Relaxed surfaces of GaVO4 (C2/m)

Miller indices refer to the conventional cell with roughly a = 11.9 Å, b = 3.6 Å, c = 6.7 Å, beta = 105.3°. A slab's termination, or an adsorbate's site, needn't be the most stable one. Unless it was free, the lattice is the bulk crystal's, which may come from another functional.

A (001) slab (4 Ga, 16 O and 4 V atoms), relaxed in r2SCAN:
24
Lattice="3.5711 0 0 -1.7856 5.9474 0 0 0 27.3153" pbc="T T F"
O 0 3.072 7.25
V 0 3.449 8.762
O 0 5.504 8.809
O 1.786 3.869 9.222
Ga 1.786 5.893 9.301
O 0 1.84 9.614
O 1.786 5.833 11.257
Ga 0 1.778 11.614
O 0 3.892 11.646
O 1.786 2.286 11.841
V 1.786 4.221 12.056
O 1.786 4.518 13.637
O 0 1.429 13.678
V 0 1.727 15.259
O 0 3.661 15.475
O 1.786 2.055 15.67
Ga 1.786 4.17 15.702
O 0 0.114 16.058
O 1.786 4.107 17.701
Ga 0 0.055 18.014
O 0 2.079 18.093
O 1.786 0.443 18.506
V 1.786 2.498 18.553
O 1.786 2.876 20.065

A (111) slab (8 Ga, 32 O and 8 V atoms), relaxed in r2SCAN:
48
Lattice="6.2097 0 0 -0.6598 7.5303 0 0 0 27.0018" pbc="T T F"
O 2.551 6.031 7.461
O 5.581 5.747 7.734
V 4.059 6.474 8.226
O 4.873 0.622 8.453
Ga 1.034 5.874 8.516
O 2.816 2.34 9.336
O 1.517 0.014 9.355
O 3.747 5.835 9.733
Ga 4.632 1.826 9.892
O 1.332 4.834 10.041
V 1.848 1.326 10.296
O 0.243 2.175 10.268
O 4.557 3.656 10.811
V 3.041 4.6 10.981
O 3.614 0.807 11.059
Ga 0.185 3.859 11.35
O 2.072 3.335 11.856
O 1.422 0.549 12.098
O 3.215 5.68 12.169
O -0.154 5.571 12.348
Ga 3.555 0.089 12.757
O 0.049 2.901 13.017
V 0.039 6.955 13.209
O 5.322 0.26 13.376
O 3.356 1.92 13.626
V 1.771 2.755 13.792
O 1.76 6.809 13.985
Ga 5.124 2.09 14.245
O 1.963 4.139 14.654
O 4.804 4.03 14.833
O 1.047 1.631 14.904
O -0.263 6.375 15.146
Ga 1.625 5.851 15.652
O 5.065 1.373 15.943
V 4.978 5.11 16.021
O 3.462 6.054 16.191
O 2.226 0.005 16.734
V 0.621 0.854 16.706
O 0.477 4.876 16.961
Ga 4.047 0.353 17.109
O 4.272 3.875 17.269
O 0.953 2.166 17.647
O 5.203 7.37 17.666
O 3.806 1.558 18.549
Ga 0.776 3.836 18.486
V 3.96 3.236 18.775
O 2.438 3.962 19.268
O 5.468 3.679 19.541

A (51-1) slab (12 Ga, 48 O and 12 V atoms), relaxed in r2SCAN:
72
Lattice="7.5591 0 0 -1.9558 9.1477 0 0 0 27.2391" pbc="T T F"
O 5.147 4.495 6.841
O 3.07 6.005 7.587
V 4.587 5.276 8.082
O 0.233 4.493 8.15
O 5.168 1.345 8.648
O 0.379 7.785 8.605
Ga 1.953 6.883 8.684
O 5.725 6.378 8.804
O 2.112 2.873 9.123
Ga 3.851 2.352 9.315
V 0.911 4.05 9.503
O 4.504 4.131 9.547
O 5.615 8.867 9.565
V -0.902 7.612 9.756
Ga 5.72 0.283 9.998
O 2.987 7.725 9.964
O 1.63 5.616 10.094
O -0.399 3.64 10.676
O 3.718 1.196 10.799
Ga 5.494 4.724 11.05
O 0.142 8.261 11.23
O -1.199 6.339 11.257
V 2.543 6.643 11.544
O 6.298 0.88 11.656
O 1.327 1.709 11.844
O 3.827 5.692 11.753
V 2.615 0.724 12.018
Ga -0.44 2.534 12.256
O 5.305 3.466 12.418
O 2.886 8.138 12.372
O 1.32 6.108 12.733
Ga -0.37 7.193 12.849
O 3.687 1.602 13.322
O 5.399 8.029 13.316
V 4.139 9.049 13.303
O 0.454 8.746 13.585
O 0.422 3.513 13.654
O 6.705 1.51 13.917
V 4.296 3.21 13.936
O 3.036 4.231 13.923
Ga 1.247 5.066 14.391
O -0.444 6.152 14.506
O 3.13 8.793 14.821
O 5.55 4.122 14.867
Ga 3.272 0.578 14.983
V 0.218 2.388 15.221
O 1.505 1.403 15.395
O 4.608 6.568 15.486
O 4.093 2.231 15.583
V 5.892 5.616 15.695
O 0.734 3.998 16.009
O 2.075 5.921 15.982
Ga 2.942 7.535 16.189
O 6.674 1.916 16.441
O 1.276 8.62 16.563
O -0.754 6.643 17.145
Ga 4.672 2.828 17.241
O 5.448 4.535 17.275
V 1.779 4.647 17.483
O 2.82 3.393 17.674
O 3.932 8.128 17.692
V -0.035 8.209 17.737
Ga 6.54 0.76 17.924
O 0.721 0.239 18.116
O 2.711 5.881 18.435
O 5.223 1.767 18.591
O 0.497 4.474 18.635
Ga -1.077 5.377 18.555
O 0.643 7.766 19.089
V 3.849 6.984 19.157
O 5.366 6.254 19.652
O 3.289 7.764 20.398

A (100) slab (4 Ga, 16 O and 4 V atoms), relaxed in r2SCAN:
24
Lattice="3.5711 0 0 0 6.6624 0 0 0 24.535" pbc="T T F"
O 0 1.065 7.359
O 0 3.858 7.629
Ga 0 5.88 7.946
V 0 2.397 8.442
O 1.786 5.777 8.364
O 1.786 2.175 8.98
O 0 6.407 9.867
V 1.786 6.158 10.312
O 0 2.728 10.434
Ga 1.786 2.668 10.989
O 1.786 4.712 11.008
O 1.786 0.718 11.576
O 1.786 2.8 12.959
Ga 1.786 0.851 13.546
O 1.786 5.468 13.527
O 0 0.79 14.101
V 1.786 4.023 14.223
O 0 3.774 14.668
O 1.786 1.343 15.555
V 0 1.121 16.093
O 1.786 4.404 16.171
Ga 0 4.301 16.589
O 0 6.323 16.906
O 0 2.453 17.176

A (001) slab (4 Ga, 16 O and 4 V atoms), relaxed in r2SCAN:
24
Lattice="3.5711 0 0 -1.7856 5.9474 0 0 0 25.8154" pbc="T T F"
O 1.786 5.808 7.363
O 1.786 2.212 7.568
O 0 3.791 7.721
Ga 0 1.708 7.822
V 1.786 4.25 8.04
O 1.786 4.452 9.664
O 0 1.461 9.758
V 0 1.731 11.365
O 0 3.67 11.558
Ga 1.786 4.22 11.63
O 1.786 2.069 11.758
O 0 0.123 12.11
O 1.786 4.063 13.705
O 0 2.118 14.058
Ga 1.786 5.913 14.185
O 1.786 0.516 14.258
V 1.786 2.455 14.45
O 1.786 2.725 16.058
O 1.786 5.682 16.152
V 1.786 5.884 17.775
Ga 1.786 2.478 17.993
O 1.786 0.396 18.094
O 0 1.974 18.248
O 1.786 4.325 18.452

A (110) slab (6 Ga, 24 O and 6 V atoms), relaxed in r2SCAN with the first 12 atoms held:
36
Lattice="6.2097 0 0 -1.6867 6.4453 0 0 0 23.7677" pbc="T T F"
O -0.019 4.457 10.69
O 1.469 1.848 10.932
V 1.853 4.587 11.264
Ga 3.506 1.74 11.537
O 2.143 6.161 11.475
O 3.387 3.772 11.661
O 5.292 2.136 12.106
Ga -1.037 4.168 12.23
O -1.361 6.192 12.293
V 0.616 1.32 12.504
O 1 4.06 12.836
O 2.488 1.451 13.078
O 2.186 4.61 6.587
O 2.75 1.951 7.547
O 5.024 0.216 7.804
V 3.044 4.994 7.856
O 4.595 4 7.997
Ga 4.632 2.005 8.201
O 0.266 2.461 8.548
O -0.121 6.345 8.704
V 1.83 1.531 8.892
Ga 0.038 4.404 8.861
O 1.98 4.509 9.265
O 3.596 1.747 9.716
O 5.083 4.161 14.051
O 0.489 1.399 14.503
Ga 2.431 1.504 14.907
V 0.64 4.377 14.875
O 0.904 6.009 15.064
O 2.204 3.447 15.22
Ga 4.047 3.903 15.567
O 4.084 1.908 15.77
V 5.635 0.914 15.911
O 3.654 5.692 15.964
O -0.281 3.957 16.221
O 0.283 1.298 17.18

A (401) slab (10 Ga, 40 O and 10 V atoms), relaxed in r2SCAN:
60
Lattice="3.5711 0 0 -1.7856 15.963 0 0 0 28.4494" pbc="T T F"
O 0 11.661 7.593
Ga 1.786 11.183 7.807
O 1.786 9.394 8.164
O 1.786 6.804 8.799
O 1.786 12.683 8.979
V 1.786 8.347 9.501
V 0 12.742 9.569
Ga 1.786 5.314 9.994
O 0 8.358 10.037
O 1.786 3.44 10.099
O 0 14.195 10.341
O 0 5.466 10.448
O 0 11.573 10.688
O 1.786 0.893 10.959
O 1.786 9.581 11.087
V 1.786 2.466 11.485
O 1.786 6.711 11.499
Ga 0 9.78 11.679
O 0 2.516 12.017
V 0 6.586 12.04
Ga 0 15.211 11.988
O 1.786 15.288 12.523
O 0 8.16 12.846
O 0 13.307 12.977
O 0 5.461 13.177
O 1.786 3.384 13.279
O 0 10.6 13.425
O 1.786 0.308 13.787
Ga 0 3.48 13.819
V 0 12.23 14.168
V 0 0.205 14.281
Ga 0 8.955 14.63
O 1.786 12.127 14.662
O 0 1.835 15.025
O 1.786 9.051 15.171
O 0 6.974 15.272
O 1.786 15.091 15.472
O 0 4.274 15.604
O 0 13.109 15.926
V 0 5.849 16.409
O 0 9.919 16.432
Ga 1.786 13.186 16.461
Ga 0 2.655 16.77
O 1.786 5.724 16.951
V 1.786 9.968 16.964
O 1.786 2.854 17.363
O 1.786 11.542 17.491
O 0 0.862 17.761
O 0 6.969 18.001
O 1.786 14.203 18.108
O 0 4.077 18.413
O 1.786 8.995 18.35
Ga 1.786 7.12 18.456
V 1.786 4.087 18.948
V 1.786 15.656 18.88
O 0 15.715 19.47
O 1.786 5.631 19.651
O 1.786 3.041 20.286
Ga 1.786 1.252 20.643
O 0 0.774 20.857
